Relaxed surfaces of K2Sn2W3O12 (I213)

Miller indices refer to the conventional cell with roughly a = 11.6 Å. A slab's termination, or an adsorbate's site, needn't be the most stable one. Unless it was free, the lattice is the bulk crystal's, which may come from another functional.

A (110) slab (8 K, 48 O, 8 Sn and 12 W atoms), relaxed in r2SCAN with the first 45 atoms held:
76
Lattice="9.9646 0 0 -3.3215 9.3947 0 0 0 32.9757" pbc="T T F"
O 7.149 1.33 12.15
Sn 6.13 8.67 12.437
W 2.717 1.602 12.474
O 4.425 7.413 12.611
O 1.659 2.975 12.712
O 4.425 2.101 12.817
O 6.163 4.505 12.849
W 2.717 7.365 13.215
O 2.193 0.266 13.581
O 7.149 7.221 13.612
O -1.07 4.904 13.718
O 2.193 8.991 13.818
Sn 6.13 1.624 13.993
W 7.248 5.444 13.955
O 8.836 0.137 14.279
O 2.616 6.208 14.522
K 1.033 4.124 15.249
Sn -0.513 8.496 15.249
O 6.759 5.165 15.612
O 3.827 0.844 15.916
W 9.36 0.427 15.989
O -2.218 9.276 16.25
O -0.705 2.139 16.338
O 3.438 3.604 16.697
K 4.355 6.158 16.786
O 4.981 8.93 17.06
W 3.926 2.029 17.283
O 0.116 5.324 17.506
K 7.676 3.81 17.78
O 5.573 2.094 17.869
O 2.252 7.094 18.228
O -0.48 8.046 18.316
O 2.842 1.541 18.65
W 0.605 6.619 18.576
O 5.938 5.746 18.954
Sn 1.538 0 19.317
K 6.865 0 19.317
O 8.302 2.187 20.043
O 0.506 6.027 20.286
Sn 2.809 3.972 20.573
W 6.038 6.299 20.61
O 1.103 2.716 20.747
O 4.981 7.672 20.848
O -2.218 6.798 20.953
O -0.48 9.202 20.985
O 6.933 5.783 7.694
K 0.897 1.312 8.716
O -2.047 8.251 8.8
W 7.64 6.524 9.085
O -0.709 5.859 9.394
O 6.15 0.504 9.558
K 0.689 8.274 9.714
O 8.648 1.929 9.775
O 6.17 3.351 10.187
W 7.014 1.772 10.392
O 6.545 6.284 10.581
O 2.604 1.079 10.803
Sn 5.059 4.905 11.057
K 0.147 4.591 11.4
O 1.641 6.868 11.921
W -0.61 2.669 21.358
O 5.637 0.175 21.651
O 5.506 4.991 21.76
O 3.995 2.557 21.857
W 4.013 0.692 22.039
O -1.15 4.29 21.976
Sn -0.472 6.283 22.145
O 2.154 4.848 22.354
O 9.21 1.481 22.616
Sn 5.701 3.402 23.115
K 4.32 8.911 23.273
O 3.747 0.304 23.687
W 2.774 5.183 24.056
O 3.146 6.876 24.214
O 4.297 4.194 24.349
O 1.543 4.778 25.18

A (310) slab (12 K, 72 O, 12 Sn and 18 W atoms), relaxed in r2SCAN with the first 52 atoms held:
114
Lattice="11.5061 0 0 -5.753 18.1927 0 0 0 28.4568" pbc="T T F"
O 2.854 15.791 12.04
W 1.829 17.283 11.968
O 4.414 7.242 12.191
Sn 4.865 15.116 12.182
Sn 6.641 2.942 12.316
O -2.366 15.563 12.265
O 6.293 5.038 12.387
K 1.789 6.145 12.433
O 2.366 3.351 12.518
W 0 9.922 12.547
O -0.826 5.456 12.678
O 1.339 8.809 12.713
O 8.652 3.397 12.835
W -2.877 13.976 12.794
O 5.213 16.835 13.382
O 0.826 17.344 13.4
K 3.964 9.541 13.565
O -1.483 13.139 13.596
O 1.483 13.125 13.638
W 9.677 4.548 13.787
O -4.27 14.164 13.937
O 4.27 14.15 13.979
K -1.789 17.748 14.01
O 6.579 9.945 14.175
O -0.54 10.454 14.192
O 8.652 5.699 14.74
W 2.877 13.313 14.781
O 1.339 0.287 14.861
O -0.826 3.641 14.896
W 5.753 17.367 15.028
K 1.789 2.951 15.141
O 2.366 5.746 15.057
O 6.293 4.058 15.188
Sn 6.641 6.154 15.259
O 3.387 11.726 15.309
O 4.414 1.854 15.384
Sn -0.888 12.173 15.393
O -2.899 11.498 15.535
W 7.582 10.006 15.607
O 8.607 8.514 15.678
Sn -0.888 7.839 15.82
O 4.414 18.158 15.829
O 3.387 8.286 15.904
Sn 6.641 13.858 15.955
O 6.293 15.954 16.026
K 1.789 17.061 16.072
W 5.753 2.645 16.185
O 2.366 14.266 16.156
O -0.826 16.371 16.317
O 7.092 1.532 16.352
W 2.877 6.699 16.433
O -2.854 14.313 16.473
O 8.42 2.967 7.58
O 0.171 0.496 7.866
Sn 0.309 2.482 8.341
O 4.989 15.928 8.256
Sn 5.403 4.055 8.771
K 6.951 13.851 9.038
W 5.895 17.215 8.955
O 5.093 12.251 9.073
W 8.744 3.346 9.221
O 9.323 4.977 9.212
O -3.991 16.577 9.166
O 2.753 10.617 9.297
O 10.141 2.27 9.778
O 5.34 5.855 9.752
O 1.475 2.052 10.031
O 7.086 3.322 10.086
W 3.921 11.538 10.184
K -1.644 16.838 10.193
O 4.16 3.284 10.253
O 0.817 17.265 10.553
O 5.168 17.663 10.561
K -1.9 6.986 10.782
W 2.868 2.386 11.156
O 3.079 12.88 11.184
O 7.102 7.603 11.285
O 4.815 10.475 11.285
W 5.772 6.478 11.421
O -3.399 13.056 11.383
O 0.548 11.341 11.596
Sn 1.1 13.367 11.566
O 3.504 0.857 11.691
O -1.379 9.209 11.714
K 7.404 10.311 11.683
O 8.614 0.605 11.898
Sn 10.643 1.016 11.952
O -0.51 9.621 16.83
O 6.541 10.086 16.994
O 8.867 4.02 17.29
O 4.258 5.87 17.255
O 7.229 6.253 17.26
W -1.977 15.641 17.45
O 0.842 2.291 17.475
K 4.031 10.345 17.489
O 1.512 6.94 17.594
K 9.711 1.717 17.66
O -1.347 6.835 17.73
O 5.247 3.207 17.816
W 8.743 5.589 18.019
O -3.092 16.835 18.02
O 1.686 10.918 18.376
W 0.048 10.252 18.46
K 0.965 13.536 18.75
O -0.234 4.564 18.817
O -1.053 14.973 18.793
W 1.034 3.273 18.917
O -0.957 11.58 18.941
O 2.676 4.101 18.981
Sn 4.632 4.771 19.073
Sn 0.25 6.687 19.374
O -0.038 8.908 19.627
O 8.442 5.428 19.701
O 0.696 2.281 20.283

A (111) slab (16 K, 96 O, 16 Sn and 24 W atoms), relaxed in r2SCAN with the first 76 atoms held:
152
Lattice="16.2721 0 0 8.136 14.092 0 0 0 30.8756" pbc="T T F"
Sn 0 0 12.417
O 6.605 2.975 12.539
O 10.393 4.233 12.539
O 7.41 6.884 12.539
O 5.736 0.266 13.072
O 13.173 4.834 13.072
O 17.361 7.094 13.131
O 5.499 8.991 13.072
O 13.735 9.602 13.131
O 17.72 11.488 13.131
O 8.499 1.048 13.496
O 4.794 6.208 13.496
O 11.115 6.836 13.496
W 6.842 1.602 13.596
W 11.464 5.125 13.596
W 6.102 7.365 13.596
O 16.939 1.541 13.721
Sn 15.016 3.972 13.688
Sn 21.596 11.018 13.688
O 9.137 12.744 13.721
Sn 12.204 13.193 13.688
O 22.74 13.899 13.721
O 11.841 0.467 14.317
O 2.62 3.604 14.317
O 9.947 10.021 14.317
K 16.272 9.395 14.423
O 3.401 0.844 14.707
O 13.841 2.523 14.707
O 7.167 10.725 14.707
W 13.498 0.747 14.806
W 2.034 2.029 14.806
W 8.876 11.316 14.806
K 18.803 6.158 15.234
K 12.204 8.821 15.234
K 17.809 13.204 15.234
O 6.499 2.101 15.304
O 11.203 4.578 15.304
O 6.706 7.413 15.304
Sn 8.136 4.697 15.739
O 14.741 7.672 15.86
O 18.529 8.93 15.86
O 15.546 11.582 15.86
O 13.872 4.964 16.394
O 21.31 9.532 16.394
O 13.635 13.689 16.394
O 13.735 0.207 16.453
O 1.448 2.094 16.453
O 9.225 11.791 16.453
O 16.635 5.746 16.817
O 12.93 10.905 16.817
O 19.251 11.533 16.817
W 14.978 6.299 16.918
W 19.6 9.822 16.918
W 14.238 12.063 16.918
Sn 5.324 1.624 17.01
O 9.137 3.349 17.043
Sn 12.204 3.799 17.01
O 6.468 4.505 17.043
O 8.803 6.238 17.043
Sn 6.88 8.67 17.01
O 9.947 0.626 17.639
O 3.705 5.165 17.639
O 10.756 8.301 17.639
K 0 0 17.745
O 7.167 1.33 18.028
O 11.537 5.541 18.028
O 5.705 7.221 18.028
W 8.876 1.921 18.127
W 5.362 5.444 18.127
W 10.17 6.727 18.127
K 17.809 3.81 18.556
O 14.635 6.798 18.626
O 19.339 9.276 18.626
K 10.667 10.856 18.556
O 14.842 12.11 18.626
K 20.34 13.518 18.556
K 0 0 8.344
O 15.044 2.15 9.057
O 23.16 11.953 9.057
O 10.612 14.081 9.057
Sn 16.272 9.395 9.172
O 5.31 0.215 9.904
O 13.431 4.491 9.904
O 5.668 9.386 9.904
W 3.551 0.599 10.287
W 13.978 2.775 10.287
W 6.88 10.717 10.287
O 12.563 1.772 10.361
O 3.389 2.326 10.361
O 17.375 8.108 10.396
O 14.606 9.083 10.396
O 8.456 9.994 10.361
O 16.835 10.994 10.396
Sn 13.39 6.189 11.036
Sn 20.489 8.501 11.036
Sn 14.937 13.494 11.036
O 18.284 5.442 11.062
O 11.843 9.629 11.062
O 18.689 13.113 11.062
O 15.421 5.979 11.281
O 19.655 10.365 11.281
O 13.74 11.839 11.281
K 8.136 4.697 11.481
W 17.112 6.645 11.472
W 13.471 10.042 11.472
W 18.234 11.497 11.472
O 14.791 2.758 11.903
O 22.761 11.43 11.903
O 11.265 13.996 11.903
K 10.744 1.41 12.17
K 3.985 4.083 12.17
K 9.679 8.599 12.17
O 12.794 1.726 19.278
O 3.234 2.149 19.278
O 8.38 10.217 19.278
O 15.71 2.089 19.37
O 13.84 4.363 19.389
O 21.846 9.804 19.389
O 22.88 12.56 19.37
O 10.226 13.534 19.37
O 13.13 14.017 19.389
Sn 16.272 9.395 19.454
O 9.286 2.347 19.758
O 5.526 4.877 19.758
O 9.597 6.868 19.758
W 3.357 0.525 19.975
W 14.139 2.644 19.975
W 6.913 10.922 19.975
Sn 13.641 6.201 20.432
Sn 20.354 8.713 20.432
Sn 14.821 13.27 20.432
O 18.277 5.302 20.678
O 17.43 8.115 20.678
O 14.585 9.031 20.678
O 11.726 9.705 20.678
O 16.801 11.037 20.678
O 18.814 13.177 20.678
O 15.497 5.909 21.302
O 19.678 10.467 21.302
O 13.641 11.808 21.302
W 17.218 6.471 21.466
W 13.267 10.037 21.466
W 18.331 11.676 21.466
K 11.226 1.495 21.555
K 3.818 3.622 21.555
K 9.364 8.975 21.555
O 3.379 0.75 21.704
O 13.933 2.551 21.704
O 7.096 10.791 21.704
O 17.687 6.543 23.116
O 13.095 9.595 23.116
O 18.034 12.046 23.116
